Relaxed structures: F-43m ZnS(110) on Fm-3m K2Se(110)

2 cells of ZnS(110) on 1 of K2Se(110), with [001] along [1-10]; the film is strained by +0.5% and +0.5% in the plane and −0.3% along its normal. The learned potential PET-MAD placed the film on the substrate, for up to three pairs of terminations. DFT then relaxed up to 6 Å on each side of the interface, with the rest of the substrate held and the rest of the film rigid, and the same atoms of each slab alone.

The interface (14 K, 20 S, 7 Se and 20 Zn atoms), relaxed in r2SCAN+rVV10:
61
Lattice="5.3996 0 0 0 7.6361 0 0 0 50.4" pbc="T T F"
K 2.695 1.771 7.234
K 2.695 5.866 7.231
Se 5.392 7.634 7.372
Se 2.693 3.818 9.829
K 5.395 1.921 9.944
K 5.396 5.715 9.948
Se 0 0 12.595
K 2.7 1.909 12.595
K 2.7 5.727 12.595
K 0 1.909 15.295
Se 2.7 3.818 15.295
K 0 5.727 15.295
Se 0 0 17.995
K 2.7 1.909 17.995
K 2.7 5.727 17.995
K 5.393 1.938 20.672
Se 2.699 3.815 20.657
K 0.008 5.705 20.664
K 2.689 1.82 23.296
K 2.713 5.726 23.342
Se 5.303 7.635 23.313
Zn 0.346 0.103 25.778
S 1.621 2.055 26.036
S 1.639 5.821 26.079
Zn 0.57 3.939 26.601
S 4.364 0.113 27.785
Zn 2.955 1.946 27.911
Zn 2.968 5.909 27.942
S 4.231 3.925 28.015
Zn 0.229 0.108 29.765
S 1.602 1.998 29.82
S 1.595 5.848 29.83
Zn 0.281 3.92 29.854
S 4.3 0.102 31.703
Zn 2.961 2.011 31.704
S 4.3 3.92 31.703
Zn 2.961 5.829 31.704
Zn 0.261 0.102 33.597
S 1.6 2.011 33.596
Zn 0.261 3.92 33.597
S 1.6 5.829 33.596
S 4.3 0.102 35.489
Zn 2.961 2.011 35.49
S 4.3 3.92 35.489
Zn 2.961 5.829 35.49
Zn 0.261 0.102 37.383
S 1.6 2.011 37.382
Zn 0.261 3.92 37.383
S 1.6 5.829 37.382
Zn 2.967 2.018 39.248
Zn 2.967 5.836 39.248
S 4.316 0.109 39.291
S 4.316 3.927 39.291
S 1.598 2.023 41.147
S 1.598 5.841 41.147
Zn 0.253 0.114 41.244
Zn 0.253 3.932 41.244
Zn 3.336 2.026 42.611
Zn 3.336 5.844 42.611
S 4.384 0.116 43.169
S 4.384 3.934 43.169

The strained slab of F-43m ZnS(110) alone (20 S and 20 Zn atoms), relaxed in r2SCAN+rVV10:
40
Lattice="5.3996 0 0 0 7.6361 0 0 0 30.72" pbc="T T F"
S 1.687 2.026 6.732
S 1.686 5.844 6.732
Zn 0.639 0.118 7.291
Zn 0.64 3.936 7.289
Zn 2.956 2.022 8.66
Zn 2.956 5.841 8.66
S 4.301 0.114 8.759
S 4.302 3.932 8.758
S 1.62 2.018 10.614
S 1.62 5.836 10.615
Zn 0.272 0.109 10.656
Zn 0.273 3.927 10.657
S 4.3 0.102 12.522
Zn 2.961 2.011 12.523
S 4.3 3.92 12.522
Zn 2.961 5.829 12.523
Zn 0.261 0.102 14.416
S 1.6 2.011 14.415
Zn 0.261 3.92 14.416
S 1.6 5.829 14.415
S 4.3 0.102 16.308
Zn 2.961 2.011 16.309
S 4.3 3.92 16.308
Zn 2.961 5.829 16.309
Zn 0.261 0.102 18.202
S 1.6 2.011 18.201
Zn 0.261 3.92 18.202
S 1.6 5.829 18.201
S 4.316 0.109 20.11
Zn 2.967 2.018 20.067
S 4.316 3.927 20.11
Zn 2.967 5.836 20.067
S 1.598 2.023 21.966
S 1.598 5.841 21.966
Zn 0.253 0.114 22.063
Zn 0.253 3.932 22.063
Zn 3.336 2.026 23.43
Zn 3.336 5.844 23.43
S 4.384 0.116 23.988
S 4.384 3.934 23.988
